Relaxed surfaces of TeAl2O6 (P321)

Miller indices refer to the conventional cell with roughly a = 8.2 Å, c = 4.4 Å. A slab's termination, or an adsorbate's site, needn't be the most stable one. Unless it was free, the lattice is the bulk crystal's, which may come from another functional.

A (11-20) slab (18 Al, 54 O and 9 Te atoms), relaxed in r2SCAN with the first 27 atoms held:
81
Lattice="4.35 0 0 0 14.3698 0 0 0 25.6398" pbc="T T F"
O 3.245 3.087 11.302
Al 0 4.615 11.278
Al 0 9.755 11.278
O 1.105 11.283 11.302
O 1.186 1.562 11.377
O 1.013 6.311 11.404
O 3.337 8.059 11.404
O 3.164 12.808 11.377
Al 0 0 11.581
O 1.186 4.011 12.733
O 3.337 5.572 12.684
O 1.013 8.798 12.684
O 3.164 10.359 12.733
Te 2.217 2.395 12.762
Te 0 7.185 12.762
Te 2.133 11.975 12.762
O 3.245 0.785 12.892
O 1.105 13.585 12.892
Al 2.175 4.978 14.036
Al 2.175 9.392 14.036
O 3.245 3.313 14.091
O 1.105 11.057 14.091
O 1.186 1.612 14.176
O 1.013 6.446 14.198
O 3.337 7.924 14.198
O 3.164 12.757 14.176
Al 2.175 0 14.362
O 3.684 1.171 7.137
O 0.666 13.199 7.137
O 1.206 4.01 7.156
O 3.144 10.36 7.156
O 3.33 5.799 7.285
O 1.02 8.571 7.285
Al 0.229 2.638 7.645
Al 4.121 11.732 7.645
Al 0 7.185 7.814
Te 0 0 8.475
Te 2.239 4.84 8.513
Te 2.111 9.53 8.513
O 1.265 1.501 8.581
O 3.085 12.869 8.581
O 3.254 3.238 8.655
O 1.096 11.132 8.655
O 1.172 6.372 8.83
O 3.178 7.998 8.83
Al 2.245 2.22 9.933
O 1.168 3.88 9.883
O 3.182 10.49 9.883
Al 2.105 12.15 9.933
O 3.419 0.788 9.996
O 3.198 5.583 10.038
O 1.152 8.787 10.038
O 0.931 13.582 9.996
Al 2.175 7.185 10.269
Al 0.048 2.563 15.368
Al 4.302 11.807 15.368
O 1.177 4.066 15.47
O 3.173 10.304 15.47
O 3.349 0.874 15.56
O 3.143 5.647 15.558
O 1.207 8.722 15.558
O 1.001 13.496 15.56
Al 0 7.185 15.697
O 1.04 1.563 16.754
O 3.382 3.22 16.798
O 0.968 11.15 16.798
O 3.31 12.807 16.754
Te 0 0 16.978
Te 2.183 4.735 16.987
O 1.01 6.311 17.014
O 3.34 8.059 17.014
Te 2.167 9.635 16.987
Al 2.332 2.148 17.797
Al 2.018 12.222 17.797
Al 2.175 7.185 18.087
O 3.306 0.816 18.32
O 1.458 3.598 18.315
O 2.892 10.772 18.315
O 1.044 13.553 18.32
O 3.017 5.708 18.4
O 1.333 8.662 18.4
